Relaxed crystal structures

ErCrO4 (I41/a), relaxed in r2SCAN+U:
{"group": "I4_1/a", "origin": 2, "cell": {"a": 4.963, "c": 11.11}, "sites": [["Er", "4a", 0, 0.25, 0.125], ["Cr", "4b", 0, 0.25, 0.625], ["O", "16f", 0.1458, 0.0085, 0.297]]}
